Relaxed crystal structures

K2SiS3 (C2/m), relaxed in r2SCAN:
{"group": "C2/m", "cell": {"a": 12.992, "b": 6.68, "c": 9.282, "beta": 125.52}, "sites": [["K", "4i", 0.3121, 0.5, 0.1897], ["K", "4i", 0.0823, 0.5, 0.3662], ["Si", "4i", 0.119, 0, 0.182], ["S", "4i", 0.2942, 0, 0.2229], ["S", "4i", 0.1163, 0, 0.4031], ["S", "4g", 0, 0.2423, 0]]}

KNaSiO3 (P21), relaxed in r2SCAN:
{"group": "P2_1", "cell": {"a": 6.549, "b": 4.961, "c": 6.119, "beta": 120.04}, "sites": [["K", "2a", 0.1848, 0, 0.5478], ["Na", "2a", 0.4744, 0.0081, 0.1733], ["Si", "2a", 0.1597, 0.5323, 0.1354], ["O", "2a", 0.3661, 0.4645, 0.0765], ["O", "2a", 0.2202, 0.4957, 0.4215], ["O", "2a", 0.0851, 0.8581, 0.056]]}

KSiH3 (R3m), relaxed in r2SCAN:
{"group": "R3m", "cell": {"a": 4.819, "c": 13.753}, "sites": [["K", "3a", 0, 0, 0], ["Si", "3a", 0, 0, 0.4946], ["H", "9b", -0.1553, 0.1553, 0.5532]]}

K2SiH3Br (R3m), relaxed in PBE:
{"group": "R3m", "cell": {"a": 4.818, "c": 25.516}, "sites": [["K", "3a", 0, 0, 0.7417], ["K", "3a", 0, 0, 0.2587], ["Br", "3a", 0, 0, 0.0004], ["Si", "3a", 0, 0, 0.4959], ["H", "9b", 0.1562, -0.1562, 0.5279]]}

CsKSi2H6 (R-3m), relaxed in PBE:
{"group": "R-3m", "cell": {"a": 5.075, "c": 29.279}, "sites": [["K", "3a", 0, 0, 0], ["Cs", "3b", 0, 0, 0.5], ["Si", "6c", 0, 0, 0.2519], ["H", "18h", 0.1486, -0.1486, 0.2799]]}

CsKSi2H6 (R-3m), relaxed in r2SCAN:
{"group": "R-3m", "cell": {"a": 4.998, "c": 29.013}, "sites": [["K", "3a", 0, 0, 0], ["Cs", "3b", 0, 0, 0.5], ["Si", "6c", 0, 0, 0.2537], ["H", "18h", 0.1502, -0.1502, 0.2815]]}

RbKSi2H6 (R-3m), relaxed in PBE:
{"group": "R-3m", "cell": {"a": 4.981, "c": 28.371}, "sites": [["K", "3a", 0, 0, 0], ["Rb", "3b", 0, 0, 0.5], ["Si", "6c", 0, 0, 0.2484], ["H", "18h", 0.1513, -0.1513, 0.2773]]}

RbKSi2H6 (R-3m), relaxed in r2SCAN:
{"group": "R-3m", "cell": {"a": 4.914, "c": 27.967}, "sites": [["K", "3a", 0, 0, 0], ["Rb", "3b", 0, 0, 0.5], ["Si", "6c", 0, 0, 0.2498], ["H", "18h", 0.1525, -0.1525, 0.2787]]}

RbKSi2H6 (Pm), relaxed in PBE:
{"group": "Pm", "cell": {"a": 4.9, "b": 5.504, "c": 7.081, "beta": 109.78}, "sites": [["K", "1a", 0.347, 0, 0.706], ["Rb", "1b", 0.5693, 0.5, 0.2075], ["Si", "1a", 0.0188, 0, 0.1326], ["Si", "1b", 0.887, 0.5, 0.7794], ["H", "1a", 0.3207, 0, 0.1092], ["H", "1b", 0.5742, 0.5, 0.7852], ["H", "2c", 0.1019, 0.2036, 0.2944], ["H", "2c", 0.8192, 0.2946, 0.6189]]}

RbKSi2H6 (R3m), relaxed in PBE:
{"group": "R3m", "cell": {"a": 6.63, "c": 14.354}, "sites": [["K", "3a", 0, 0, 0], ["Rb", "3a", 0, 0, 0.5001], ["Si", "3a", 0, 0, 0.75], ["Si", "3a", 0, 0, 0.238], ["H", "9b", 0.1136, -0.1136, 0.8088], ["H", "9b", 0.1138, -0.1138, 0.2967]]}
